Relaxed surfaces of Pt8Au4Cu6Ru9 (Cm)

Miller indices refer to the conventional cell with roughly a = 4.7 Å, b = 8.1 Å, c = 19.9 Å, beta = 94.5°. A slab's termination, or an adsorbate's site, needn't be the most stable one. Unless it was free, the lattice is the bulk crystal's, which may come from another functional.

A (001) slab (4 Au, 6 Cu, 8 Pt and 9 Ru atoms), relaxed in r2SCAN:
27
Lattice="4.7503 0 0 -2.3746 4.1141 0 0 0 31.6015" pbc="T T F"
Au 2.38 1.379 7.164
Au 0.005 2.75 7.164
Pt 0.005 0.008 7.307
Cu 1.588 0.006 9.363
Cu -0.788 1.379 9.363
Cu 1.587 2.748 9.363
Pt 3.167 0.005 11.475
Pt 0.796 1.378 11.475
Pt -1.579 2.746 11.475
Ru 0.002 0.003 13.748
Ru 2.376 1.374 13.748
Ru 0.002 2.745 13.748
Ru 3.168 0.002 15.799
Ru 0.793 1.373 15.799
Ru -1.582 2.745 15.799
Ru 0.001 0.001 17.849
Ru 2.376 1.372 17.85
Ru 0.001 2.744 17.85
Pt 0.792 1.372 20.123
Pt 3.167 2.739 20.123
Pt 0.789 4.113 20.123
Cu 3.956 1.369 22.234
Cu 1.581 2.738 22.234
Cu -0.792 4.11 22.234
Pt 2.372 4.108 24.29
Au 2.372 1.365 24.433
Au -0.003 2.736 24.433

A (001) slab with H added as an adsorbate (12 Au, 18 Cu, 1 H, 24 Pt and 27 Ru atoms), relaxed in r2SCAN with the first 45 atoms held:
82
Lattice="-7.1249 4.1141 0 -0.001 -8.2283 0 0 0 31.6015" pbc="T T F"
Au -2.372 -6.849 5.914
Au -4.746 -5.478 5.914
Au -4.746 -2.735 5.914
Au -7.121 -1.364 5.914
Au -2.371 -1.364 5.914
Au -7.121 1.379 5.914
Pt -7.121 -4.106 6.057
Pt -2.371 -4.106 6.057
Pt -4.746 0.008 6.057
Cu -0.789 -6.85 8.113
Cu -3.164 -5.48 8.113
Cu -5.538 -4.108 8.113
Cu -0.787 -4.108 8.113
Cu -3.164 -2.736 8.113
Cu -5.539 -1.366 8.113
Cu -0.789 -1.366 8.113
Cu -3.162 0.006 8.113
Cu -5.539 1.379 8.113
Pt -1.58 -5.483 10.225
Pt -3.959 -4.109 10.225
Pt -6.33 -2.736 10.225
Pt -1.58 -2.736 10.225
Pt -3.955 -1.369 10.225
Pt -6.333 0.005 10.225
Pt -1.583 0.005 10.225
Pt -3.954 1.378 10.225
Pt -6.329 2.746 10.225
Ru -2.375 -6.854 12.498
Ru -4.749 -5.483 12.498
Ru -7.124 -4.111 12.498
Ru -2.374 -4.111 12.498
Ru -4.749 -2.74 12.498
Ru -7.124 -1.369 12.498
Ru -2.374 -1.369 12.498
Ru -4.749 0.003 12.498
Ru -7.124 1.374 12.498
Ru -1.583 -5.484 14.549
Ru -3.958 -4.112 14.549
Ru -6.333 -2.741 14.549
Ru -1.583 -2.741 14.549
Ru -3.958 -1.37 14.549
Ru -6.333 0.002 14.549
Ru -1.582 0.002 14.549
Ru -3.957 1.373 14.549
Ru -6.332 2.745 14.549
Ru -0.001 -8.227 16.591
Ru -2.374 -6.857 16.607
Ru -0.001 -5.487 16.607
Ru -2.375 -4.113 16.612
Ru -4.753 -2.743 16.607
Ru 0 -2.739 16.607
Ru -2.373 -1.369 16.607
Ru -4.75 0.001 16.603
Ru -4.752 2.745 16.607
Pt -1.584 -5.488 18.884
Pt -3.963 -4.114 18.883
Pt -6.335 -2.742 18.881
Pt -1.584 -2.741 18.884
Pt -3.958 -1.375 18.873
Pt -6.339 0 18.873
Pt -1.585 0 18.881
Pt -3.958 1.374 18.873
Pt -6.334 2.742 18.881
Cu -0.795 -6.858 20.996
Cu -3.177 -5.496 20.992
Cu -5.546 -4.116 20.996
Cu -0.783 -4.116 20.993
Cu -3.176 -2.735 20.991
Cu -0.795 -1.374 20.997
Cu -5.529 -1.344 20.988
Cu -3.2 -0.002 20.988
Cu -5.529 1.342 20.989
Pt -2.384 -4.12 23.033
Pt -0.009 -0.006 23.047
Pt -4.759 -0.006 23.141
Au -0.013 -5.495 23.18
Au -4.76 -2.753 23.178
Au -0.013 -2.747 23.182
Au -2.381 -1.38 23.18
Au -2.38 1.366 23.179
Au -4.759 2.74 23.18
H -4.747 -0.004 24.706

A (001) slab with O2H added as an adsorbate (12 Au, 18 Cu, 1 H, 2 O, 24 Pt and 27 Ru atoms), relaxed in r2SCAN with the first 45 atoms held:
84
Lattice="-7.1249 4.1141 0 -0.001 -8.2283 0 0 0 31.6015" pbc="T T F"
Au -2.372 -6.849 5.914
Au -4.746 -5.478 5.914
Au -4.746 -2.735 5.914
Au -7.121 -1.364 5.914
Au -2.371 -1.364 5.914
Au -7.121 1.379 5.914
Pt -7.121 -4.106 6.057
Pt -2.371 -4.106 6.057
Pt -4.746 0.008 6.057
Cu -0.789 -6.85 8.113
Cu -3.164 -5.48 8.113
Cu -5.538 -4.108 8.113
Cu -0.787 -4.108 8.113
Cu -3.164 -2.736 8.113
Cu -5.539 -1.366 8.113
Cu -0.789 -1.366 8.113
Cu -3.162 0.006 8.113
Cu -5.539 1.379 8.113
Pt -1.58 -5.483 10.225
Pt -3.959 -4.109 10.225
Pt -6.33 -2.736 10.225
Pt -1.58 -2.736 10.225
Pt -3.955 -1.369 10.225
Pt -6.333 0.005 10.225
Pt -1.583 0.005 10.225
Pt -3.954 1.378 10.225
Pt -6.329 2.746 10.225
Ru -2.375 -6.854 12.498
Ru -4.749 -5.483 12.498
Ru -7.124 -4.111 12.498
Ru -2.374 -4.111 12.498
Ru -4.749 -2.74 12.498
Ru -7.124 -1.369 12.498
Ru -2.374 -1.369 12.498
Ru -4.749 0.003 12.498
Ru -7.124 1.374 12.498
Ru -1.583 -5.484 14.549
Ru -3.958 -4.112 14.549
Ru -6.333 -2.741 14.549
Ru -1.583 -2.741 14.549
Ru -3.958 -1.37 14.549
Ru -6.333 0.002 14.549
Ru -1.582 0.002 14.549
Ru -3.957 1.373 14.549
Ru -6.332 2.745 14.549
Ru -0.001 -8.226 16.595
Ru -2.374 -6.857 16.606
Ru -4.752 -5.483 16.607
Ru -2.375 -4.112 16.608
Ru -4.752 -2.741 16.607
Ru -7.124 -1.372 16.608
Ru -2.374 -1.368 16.607
Ru -4.75 0.001 16.603
Ru -7.123 1.374 16.607
Pt -1.583 -5.487 18.88
Pt -3.961 -4.112 18.879
Pt -6.329 -2.737 18.885
Pt -1.581 -2.738 18.88
Pt -3.956 -1.373 18.873
Pt -6.337 0.002 18.873
Pt -1.589 0.003 18.883
Pt -3.955 1.377 18.87
Pt -6.33 2.74 18.885
Cu -0.783 -6.856 20.986
Cu -3.175 -5.484 20.988
Cu -5.542 -4.118 20.992
Cu -0.793 -4.118 20.985
Cu -3.17 -2.737 20.988
Cu -0.792 -1.359 20.986
Cu -5.516 -1.32 21.005
Cu -3.224 0 21.004
Cu -5.51 1.323 21.003
Pt -0.001 -8.226 23.047
Pt -2.376 -4.111 23.041
Au -2.364 -6.848 23.157
Au -4.752 -5.473 23.176
Au -0.006 -5.486 23.176
Au -4.751 -2.749 23.174
Au -0.012 -2.734 23.157
Au -2.368 -1.372 23.171
Pt -4.749 0.004 23.159
O -4.686 -0.042 25.201
O -4.771 1.263 25.765
H -5.712 1.319 25.995

A (001) slab with O2H added as an adsorbate (12 Au, 18 Cu, 1 H, 2 O, 24 Pt and 27 Ru atoms), relaxed in r2SCAN with the first 45 atoms held:
84
Lattice="-7.1249 4.1141 0 -0.001 -8.2283 0 0 0 31.6015" pbc="T T F"
Au -2.372 -6.849 5.914
Au -4.746 -5.478 5.914
Au -4.746 -2.735 5.914
Au -7.121 -1.364 5.914
Au -2.371 -1.364 5.914
Au -7.121 1.379 5.914
Pt -7.121 -4.106 6.057
Pt -2.371 -4.106 6.057
Pt -4.746 0.008 6.057
Cu -0.789 -6.85 8.113
Cu -3.164 -5.48 8.113
Cu -5.538 -4.108 8.113
Cu -0.787 -4.108 8.113
Cu -3.164 -2.736 8.113
Cu -5.539 -1.366 8.113
Cu -0.789 -1.366 8.113
Cu -3.162 0.006 8.113
Cu -5.539 1.379 8.113
Pt -1.58 -5.483 10.225
Pt -3.959 -4.109 10.225
Pt -6.33 -2.736 10.225
Pt -1.58 -2.736 10.225
Pt -3.955 -1.369 10.225
Pt -6.333 0.005 10.225
Pt -1.583 0.005 10.225
Pt -3.954 1.378 10.225
Pt -6.329 2.746 10.225
Ru -2.375 -6.854 12.498
Ru -4.749 -5.483 12.498
Ru -7.124 -4.111 12.498
Ru -2.374 -4.111 12.498
Ru -4.749 -2.74 12.498
Ru -7.124 -1.369 12.498
Ru -2.374 -1.369 12.498
Ru -4.749 0.003 12.498
Ru -7.124 1.374 12.498
Ru -1.583 -5.484 14.549
Ru -3.958 -4.112 14.549
Ru -6.333 -2.741 14.549
Ru -1.583 -2.741 14.549
Ru -3.958 -1.37 14.549
Ru -6.333 0.002 14.549
Ru -1.582 0.002 14.549
Ru -3.957 1.373 14.549
Ru -6.332 2.745 14.549
Ru -2.373 -4.11 16.605
Ru -4.751 -2.738 16.606
Ru -0.002 -2.738 16.605
Ru -7.124 -1.373 16.604
Ru -2.372 -1.369 16.606
Ru -4.748 0 16.603
Ru -0.001 0.001 16.604
Ru -2.372 1.37 16.607
Ru -4.751 2.744 16.606
Pt -1.583 -5.485 18.871
Pt -3.962 -4.112 18.877
Pt -6.332 -2.738 18.879
Pt -1.579 -2.741 18.885
Pt -3.958 -1.373 18.877
Pt -6.337 0.002 18.864
Pt -1.588 0.011 18.901
Pt -3.956 1.376 18.869
Pt -6.331 2.738 18.883
Cu -0.761 -6.794 21.021
Cu -3.167 -5.494 20.986
Cu -0.772 -4.162 20.997
Cu -5.549 -4.126 20.983
Cu -3.159 -2.742 20.984
Cu -0.799 -1.36 20.982
Cu -5.553 -1.347 21
Cu -3.218 0.001 21.006
Cu -5.509 1.33 20.993
Pt -2.382 -4.125 23.032
Pt -0.002 -0.016 23.036
Au -4.745 -2.769 23.142
Au -0.013 -2.74 23.132
Pt -4.742 -0.007 23.1
Au -2.375 -1.382 23.18
Au -2.373 1.362 23.192
Au -4.752 2.734 23.185
Au -0.002 -5.498 23.258
O -6.585 -0.997 25.378
O -5.293 -0.364 25.39
H -5.504 0.509 25.755
